Relaxed point defects in Ba4Pt2HfTiO12 (P-3m1)

Each is one defect in a periodic cell, named by the atoms that it adds and removes. Nearby atoms may have rearranged, and its site needn't be the most stable one. Unless it was free, the lattice is the bulk crystal's, which may come from another functional.

K in place of one Ba atom (Ba23Hf6KO72Pt12Ti6, charge +1, atomic moments summing to 1.8 μB), loosely relaxed in r2SCAN+rVV10:
120
Lattice="8.6133 4.9729 0 0 9.9458 0 0 0 19.1718" pbc="T T T"
O 1.465 2.47 0.047
O 0.002 5.003 0.048
O 7.151 7.443 0.049
Hf 0.003 3.314 1.167
Hf 2.873 8.287 1.165
Hf 5.743 13.258 1.165
O 0.002 1.65 2.396
O 1.443 4.147 2.4
O 4.294 4.149 2.372
O 7.188 4.154 2.378
O 2.869 6.617 2.377
O 1.425 9.128 2.371
O 4.321 9.118 2.38
O 7.171 9.122 2.391
O 5.748 11.59 2.378
Ba 2.872 1.658 2.537
Ba 0.003 6.631 2.539
Ba 5.748 6.631 2.539
Pt 2.873 4.971 3.511
Pt 0.001 9.943 3.512
Pt 5.743 9.943 3.512
O 2.876 3.457 4.88
O 1.566 5.728 4.879
O 4.18 5.729 4.881
O 7.307 5.726 4.879
Ba 2.871 8.284 4.888
Ba 8.612 8.283 4.885
O 0.002 8.429 4.881
O 5.739 8.43 4.881
O 1.31 10.698 4.88
O 4.436 10.702 4.88
O 7.049 10.704 4.88
Ba 5.743 13.258 4.887
Pt 2.872 4.97 6.236
Pt 0.002 9.943 6.236
Pt 5.743 9.944 6.236
Ba 0.004 6.631 7.173
Ba 5.746 6.63 7.172
Ba 2.875 11.603 7.174
O 0.004 1.706 7.326
O 1.395 4.118 7.323
O 4.35 4.12 7.331
O 2.874 6.68 7.326
O 1.478 9.094 7.332
O 4.266 9.09 7.324
O 7.22 9.093 7.329
O 5.746 11.653 7.327
O 7.138 14.065 7.325
Ti 0.002 3.313 8.485
Ti 2.871 8.288 8.481
Ti 5.746 13.261 8.481
Ba 0.001 0.001 9.584
O 1.435 2.487 9.587
O 4.308 2.487 9.586
O 0.001 4.972 9.586
Ba 2.873 4.972 9.584
O 5.745 4.974 9.587
O 1.437 7.459 9.587
O 4.309 7.46 9.586
O 7.18 7.46 9.587
O 2.872 9.945 9.586
Ba 5.744 9.946 9.583
O 7.178 12.432 9.586
Ti 0.001 6.634 10.688
Ti 5.743 6.63 10.687
Ti 2.873 11.603 10.688
O 2.872 3.269 11.845
O 1.399 5.825 11.841
O 4.356 5.832 11.845
O 7.141 5.823 11.84
O -0.001 8.233 11.841
O 5.741 8.244 11.846
O 1.476 10.797 11.847
O 4.262 10.802 11.838
O 7.217 10.799 11.848
Ba 5.741 3.316 11.997
Ba 2.87 8.289 11.997
Ba 8.612 8.287 12.001
Pt 2.879 4.979 12.931
Pt 0.001 9.941 12.932
Pt 5.737 9.953 12.936
O 0.004 1.5 14.271
Ba 2.85 1.672 14.3
O 1.58 4.223 14.271
O 4.179 4.216 14.288
O 2.874 6.49 14.286
Ba 0.002 6.604 14.301
Ba 5.772 6.649 14.3
O 1.308 9.189 14.288
O 4.435 9.189 14.287
O 7.04 9.197 14.272
O 5.744 11.465 14.287
O 7.307 14.162 14.287
Pt 5.747 9.947 15.65
Pt 0.001 0.006 15.653
Pt 2.869 4.974 15.654
K 0.003 3.316 16.569
Ba 2.87 8.288 16.622
Ba 5.743 13.259 16.622
O 2.911 3.332 16.78
O 1.469 5.821 16.78
O 4.299 5.795 16.772
O 7.179 5.764 16.782
O 0.001 8.3 16.775
O 5.707 8.307 16.779
O 1.442 10.732 16.777
O 4.319 10.769 16.775
O 7.147 10.796 16.775
Hf 2.849 1.671 17.973
Hf 0.001 6.602 17.974
Hf 5.768 6.646 17.972
Ba 2.871 4.97 19.154
O 5.737 4.971 19.156
O 1.436 7.464 19.156
O 4.306 7.45 19.16
Ba 0.004 9.946 19.153
O 2.883 9.944 19.157
Ba 5.744 9.946 19.154
O 4.312 12.424 19.158
O 7.183 12.437 19.159

K in place of one Ba atom (Ba23Hf6KO72Pt12Ti6, charge -1), loosely relaxed in r2SCAN+rVV10:
120
Lattice="8.6133 4.9729 0 0 9.9458 0 0 0 19.1718" pbc="T T T"
O 7.159 7.486 0
Hf 0 3.289 1.169
Hf 2.853 8.297 1.171
Hf 5.765 13.272 1.171
O 0.004 1.668 2.415
O 4.294 4.143 2.376
O 1.442 4.152 2.376
O 2.88 6.618 2.379
O 1.446 9.112 2.41
O 4.322 9.111 2.378
O 7.176 9.131 2.378
O 5.737 11.592 2.378
O 7.171 14.082 2.414
Ba 0.002 6.644 2.535
Ba 5.755 6.625 2.525
Ba 2.862 11.593 2.535
Pt 2.87 4.971 3.512
Pt 0.003 9.944 3.514
Pt 5.743 9.944 3.511
O 1.317 0.76 4.884
Ba 0.001 3.312 4.874
O 2.87 3.451 4.88
O 1.556 5.731 4.879
O 4.188 5.731 4.88
O 7.296 5.731 4.881
Ba 2.871 8.288 4.872
O 0 8.423 4.883
O 5.744 8.425 4.88
O 4.426 10.701 4.879
O 7.057 10.706 4.881
Ba 5.744 13.259 4.873
Pt 2.871 4.972 6.229
Pt -0.001 9.944 6.23
Pt 5.742 9.944 6.232
Ba 0.001 6.629 7.163
Ba 5.745 6.628 7.162
Ba 2.871 11.6 7.163
O 0.001 1.706 7.328
O 1.393 4.116 7.327
O 4.348 4.118 7.331
O 2.873 6.679 7.327
O 1.478 9.092 7.332
O 4.264 9.087 7.327
O 7.221 9.093 7.332
O 5.742 11.652 7.328
O 7.135 14.061 7.327
Ti 0.002 3.312 8.472
Ti 2.87 8.287 8.471
Ti 5.744 13.259 8.471
O 1.435 2.484 9.582
O 0 4.971 9.582
Ba 2.871 4.971 9.582
O 5.743 4.971 9.581
O 1.435 7.458 9.582
O 4.307 7.457 9.581
O 7.178 7.458 9.581
Ba 0 9.944 9.582
O 2.871 9.943 9.582
Ba 5.742 9.943 9.582
O 4.306 12.43 9.582
O 7.177 12.431 9.582
Ti 5.743 6.628 10.69
Ti 2.868 11.6 10.691
Ti 8.612 11.605 10.692
O 1.478 0.853 11.837
O 2.868 3.262 11.835
O 1.392 5.824 11.832
O 4.35 5.827 11.835
O 7.136 5.824 11.832
O 5.74 8.235 11.835
O 4.264 10.797 11.833
O 7.221 10.8 11.836
O 8.61 13.21 11.836
Ba 5.74 3.315 12.001
Ba 2.87 8.286 12.001
Ba 8.611 8.286 12.001
Pt -0.001 -0.001 12.938
Pt 2.871 4.971 12.93
Pt 5.743 9.943 12.932
O 0.002 1.522 14.282
O 1.557 4.21 14.284
O 4.187 4.214 14.283
O 2.872 6.49 14.283
Ba 0.001 6.631 14.292
Ba 5.744 6.629 14.289
O 1.319 9.183 14.281
O 4.426 9.185 14.283
O 7.057 9.184 14.284
O 5.745 11.463 14.283
Ba 2.871 11.601 14.293
O 7.294 14.155 14.281
Pt 0 9.943 15.646
Pt 2.873 4.971 15.655
Pt 5.743 9.945 15.654
Ba 0 3.302 16.634
Ba 5.751 3.32 16.63
Ba 2.86 8.291 16.633
O 1.445 0.833 16.748
O 2.877 3.324 16.786
O 1.442 5.788 16.788
O 4.296 5.805 16.783
O 7.172 5.804 16.754
O 5.734 8.297 16.786
O 4.322 10.773 16.791
O 7.174 10.764 16.784
O 8.611 13.25 16.75
Hf 5.766 6.617 17.993
Hf 0.002 6.655 17.993
Hf 2.85 11.589 17.992
O 1.454 2.513 19.169
O 0.002 4.971 19.166
Ba 2.875 4.973 19.165
O 5.709 4.969 19.165
O 1.453 7.427 19.169
O 4.306 7.455 19.166
K 0.003 9.944 19.169
O 2.908 9.944 19.168
Ba 5.746 9.936 19.168
O 4.308 12.429 19.169
O 7.161 12.399 19.168
